Relaxed structures: MgTe/Cd0.75Mg0.25Te on CdTe(110)

Each layer is strained to the substrate's lattice, and an alloy is one quasirandom cell.

A superlattice of the two layers (Cd24Mg40Te64), relaxed in r2SCAN:
128
Lattice="9.232 0 0 0 13.056 0 0 0 36.4091" pbc="T T T"
Mg 0.001 6.527 1.145
Mg 4.615 6.527 1.15
Te 2.308 11.433 1.134
Mg 4.609 13.041 1.145
Te 2.309 4.936 1.179
Te 6.923 4.941 1.175
Te 6.923 11.456 1.171
Mg 0.006 13.036 1.156
Te 4.615 1.65 3.392
Te 0.001 1.65 3.399
Mg 2.308 3.251 3.405
Mg 6.924 3.251 3.401
Te 0.001 8.183 3.397
Te 4.615 8.185 3.4
Mg 2.308 9.786 3.394
Mg 6.924 9.782 3.405
Mg 0 6.519 5.647
Mg 4.616 6.519 5.648
Te 2.308 11.444 5.648
Mg 4.616 13.048 5.647
Te 2.308 4.915 5.653
Te 6.924 4.915 5.651
Te 6.924 11.445 5.654
Mg 0 13.047 5.65
Te 0 1.651 7.901
Te 4.616 1.65 7.9
Mg 2.308 3.254 7.903
Mg 6.924 3.254 7.902
Te 0 8.179 7.899
Te 4.616 8.179 7.9
Mg 2.308 9.783 7.899
Mg 6.924 9.782 7.902
Te 2.308 4.915 10.153
Te 6.924 4.915 10.152
Mg 0 6.518 10.151
Mg 4.616 6.518 10.151
Te 2.308 11.442 10.151
Te 6.924 11.443 10.153
Mg 0 13.045 10.151
Mg 4.616 13.046 10.151
Te 0 1.652 12.4
Te 4.616 1.651 12.402
Mg 2.308 3.254 12.404
Mg 6.924 3.254 12.404
Te 0 8.179 12.402
Te 4.616 8.179 12.401
Mg 2.308 9.782 12.404
Mg 6.924 9.782 12.404
Mg 4.616 6.515 14.65
Mg 0 13.044 14.649
Te 2.308 4.917 14.653
Te 6.924 4.916 14.654
Mg 0 6.515 14.651
Te 2.308 11.445 14.655
Te 6.924 11.446 14.652
Mg 4.616 13.044 14.652
Te 0 1.665 16.88
Te 4.616 1.665 16.886
Mg 2.307 3.252 16.898
Mg 6.925 3.251 16.9
Te 0 8.197 16.883
Te 4.616 8.198 16.879
Mg 2.308 9.784 16.904
Mg 6.924 9.783 16.899
Cd 4.614 0.001 19.191
Te 2.308 4.876 19.162
Te 6.923 4.875 19.165
Cd 0 6.53 19.184
Cd 4.615 6.529 19.178
Te 2.309 11.397 19.179
Te 6.922 11.4 19.169
Cd 0 13.05 19.181
Te 0.002 1.63 21.493
Te 4.615 1.609 21.527
Cd 2.315 3.268 21.497
Cd 6.918 3.267 21.5
Te 0.001 8.132 21.525
Te 4.616 8.126 21.52
Cd 2.31 9.78 21.509
Cd 6.923 9.775 21.492
Te 2.308 4.945 23.785
Te 6.923 4.947 23.788
Mg -0.001 6.516 23.8
Mg 4.615 6.516 23.798
Te 2.341 11.417 23.828
Te 6.895 11.441 23.785
Cd 0.009 13.03 23.792
Mg 4.61 13.041 23.792
Te 0 1.634 26.088
Te 4.616 1.61 26.058
Cd 2.315 3.265 26.071
Cd 6.916 3.265 26.072
Te 0.029 8.161 26.056
Te 4.582 8.157 26.056
Mg 2.306 9.778 26.088
Cd 6.92 9.767 26.076
Te 2.309 4.891 28.389
Te 6.923 4.897 28.387
Cd 0.002 6.538 28.384
Cd 4.614 6.538 28.384
Te 2.308 11.388 28.367
Te 6.922 11.408 28.388
Cd 0.005 13.041 28.392
Cd 4.609 13.05 28.389
Te 0.002 1.628 30.7
Te 4.616 1.608 30.72
Cd 2.314 3.264 30.706
Cd 6.919 3.265 30.705
Te 0.002 8.137 30.726
Te 4.615 8.132 30.725
Cd 2.309 9.786 30.705
Cd 6.923 9.776 30.701
Te 2.308 4.944 32.994
Te 6.923 4.947 32.994
Mg 0 6.521 33.002
Mg 4.615 6.521 33.003
Te 2.342 11.419 33.025
Te 6.895 11.441 32.996
Cd 0.009 13.035 33.002
Mg 4.612 13.048 32.992
Te 0 1.625 35.312
Te 4.616 1.599 35.274
Cd 2.315 3.268 35.284
Cd 6.917 3.268 35.283
Te 0.031 8.147 35.276
Te 4.582 8.142 35.28
Mg 2.308 9.778 35.285
Cd 6.921 9.767 35.288
